Relaxed structures: Fm-3m Ca(111) on P63/mmc Al5C3N(0001)

3 cells of Ca(111) on 4 of Al5C3N(0001), with [11-2] along [11-20]; the film is strained by −2.3% and −2.3% in the plane and +0.5% along its normal. The learned potential PET-MAD placed the film on the substrate, for up to three pairs of terminations. DFT then relaxed up to 6 Å on each side of the interface, with the rest of the substrate held and the rest of the film rigid, and the same atoms of each slab alone.

The interface (Al40C24Ca12N8), relaxed in r2SCAN+rVV10:
84
Lattice="6.6445 0 0 -3.3223 5.7543 0 0 0 44.8" pbc="T T F"
N -1.659 2.874 6.973
N 1.663 2.874 6.973
N -3.32 5.751 6.973
N 0.002 5.751 6.973
Al 1.663 0.956 7.112
Al 4.985 0.956 7.112
Al 0.001 3.833 7.112
Al 3.324 3.833 7.112
Al 1.662 2.873 9.003
Al 4.985 2.873 9.003
Al 0.001 5.75 9.003
Al 3.324 5.75 9.003
C 1.663 0.955 9.323
C 4.985 0.955 9.323
C 0.002 3.832 9.323
C 3.324 3.832 9.323
Al 1.661 0.959 11.235
Al 4.984 0.959 11.235
Al 0 3.836 11.235
Al 3.322 3.836 11.235
C 0 0 12.225
C 3.322 0 12.225
C -1.661 2.877 12.225
C 1.661 2.877 12.225
Al 0 1.918 13.216
Al 3.322 1.918 13.216
Al -1.661 4.795 13.216
Al 1.661 4.795 13.216
C 0 1.918 15.132
C 3.322 1.918 15.132
C -1.661 4.795 15.132
C 1.661 4.795 15.132
Al 0 0 15.424
Al 3.322 0 15.424
Al -1.661 2.877 15.424
Al 1.661 2.877 15.424
N 0 0 17.414
N 3.322 0 17.414
Al 0 1.918 17.414
Al 3.322 1.918 17.414
N -1.661 2.877 17.414
N 1.661 2.877 17.414
Al -1.661 4.795 17.414
Al 1.661 4.795 17.414
Al 0 0 19.404
Al 3.322 0 19.404
Al -1.661 2.877 19.404
Al 1.661 2.877 19.404
C 0 1.918 19.696
C 3.322 1.918 19.696
C -1.661 4.795 19.696
C 1.661 4.795 19.696
Al 0.005 1.917 21.584
Al 3.325 1.915 21.622
Al -1.659 4.793 21.622
Al 1.658 4.799 21.622
C 0.002 0.004 22.592
C -1.658 2.878 22.593
C 1.658 2.872 22.592
C 0.007 5.753 22.688
Al 1.598 0.993 23.591
Al 5.065 1.009 23.59
Al 0.001 3.749 23.59
Al 3.311 3.838 23.63
Al 0.029 5.748 25.351
C 1.679 0.94 25.539
C 5 0.978 25.543
C -0.001 3.829 25.541
C 3.299 3.839 25.567
Al 4.955 2.904 25.835
Al -3.314 5.744 25.847
Al 1.663 2.861 25.852
Ca 3.118 0.048 28.147
Ca -0.115 1.951 28.348
Ca 3.211 3.86 28.394
Ca 5.363 0.04 31.457
Ca 2.09 1.911 31.466
Ca -1.213 3.888 31.457
Ca 0.972 0.026 34.639
Ca 4.295 1.944 34.639
Ca 0.972 3.862 34.639
Ca 3.184 0.029 37.806
Ca -0.139 1.947 37.806
Ca 3.184 3.865 37.806

The strained slab of Fm-3m Ca(111) alone (Ca12), relaxed in r2SCAN+rVV10:
12
Lattice="6.6445 0 0 -3.3223 5.7543 0 0 0 23.04" pbc="T T F"
Ca 3.17 0.031 6.758
Ca -0.155 1.948 6.762
Ca 3.169 3.869 6.763
Ca 5.378 0.036 9.909
Ca 2.056 1.955 9.907
Ca -1.267 3.873 9.907
Ca 0.952 0.034 13.115
Ca 4.274 1.952 13.115
Ca 0.952 3.871 13.115
Ca 3.163 0.037 16.282
Ca -0.159 1.955 16.282
Ca 3.163 3.873 16.282

The interface (Al40C24Ca12N8), relaxed in r2SCAN+rVV10:
84
Lattice="6.6445 0 0 -3.3223 5.7543 0 0 0 44.8" pbc="T T F"
Al 1.66 2.876 6.906
Al 4.983 2.876 6.906
Al -0.001 5.753 6.906
Al 3.322 5.753 6.906
C 0 1.917 7.149
C 3.322 1.917 7.149
C -1.662 4.794 7.149
C 1.661 4.794 7.149
Al 0.003 1.916 9.091
Al 3.326 1.916 9.091
Al -1.658 4.793 9.091
Al 1.665 4.793 9.091
C -1.66 2.875 10.098
C 1.662 2.875 10.098
C -3.322 5.753 10.098
C 0.001 5.753 10.098
Al 1.661 0.958 11.082
Al 4.984 0.958 11.082
Al 0 3.835 11.082
Al 3.323 3.835 11.082
C 1.661 0.959 12.996
C 4.983 0.959 12.996
C 0 3.836 12.996
C 3.322 3.836 12.996
Al 0 0 13.288
Al 3.322 0 13.288
Al -1.661 2.877 13.288
Al 1.661 2.877 13.288
N 0 0 15.278
N 3.322 0 15.278
Al 1.661 0.959 15.278
Al 4.983 0.959 15.278
N -1.661 2.877 15.278
N 1.661 2.877 15.278
Al 0 3.836 15.278
Al 3.322 3.836 15.278
Al 0 0 17.269
Al 3.322 0 17.269
Al -1.661 2.877 17.269
Al 1.661 2.877 17.269
C 1.661 0.959 17.561
C 4.983 0.959 17.561
C 0 3.836 17.561
C 3.322 3.836 17.561
Al 1.661 0.959 19.476
Al 4.983 0.959 19.476
Al 0 3.836 19.476
Al 3.322 3.836 19.476
C 0 0 20.468
C 3.322 0 20.468
C -1.661 2.877 20.468
C 1.661 2.877 20.468
Al 0 1.918 21.42
Al 3.325 1.914 21.429
Al -1.655 4.796 21.429
Al 1.659 4.796 21.43
C -0.004 1.919 23.35
C 3.32 1.915 23.366
C -1.656 4.8 23.366
C 1.657 4.799 23.366
Al 3.323 0.003 23.646
Al 1.667 2.882 23.624
Al 4.971 2.886 23.627
Al 3.324 5.745 23.624
Al -0.005 1.919 25.411
Al 3.32 1.921 25.545
Al -1.658 4.798 25.545
Al 1.663 4.795 25.53
N 0 0.01 25.686
N 3.328 0.002 25.744
N -1.655 2.875 25.686
N 1.648 2.874 25.686
Ca 3.351 0.013 28.333
Ca 3.358 3.849 28.433
Ca 0.051 1.938 28.549
Ca 5.56 0.009 31.534
Ca 2.258 1.925 31.54
Ca -1.069 3.863 31.538
Ca 4.454 1.915 34.721
Ca 1.132 3.833 34.721
Ca -2.19 5.752 34.721
Ca 3.343 0 37.888
Ca 0.021 1.918 37.888
Ca 3.343 3.836 37.888
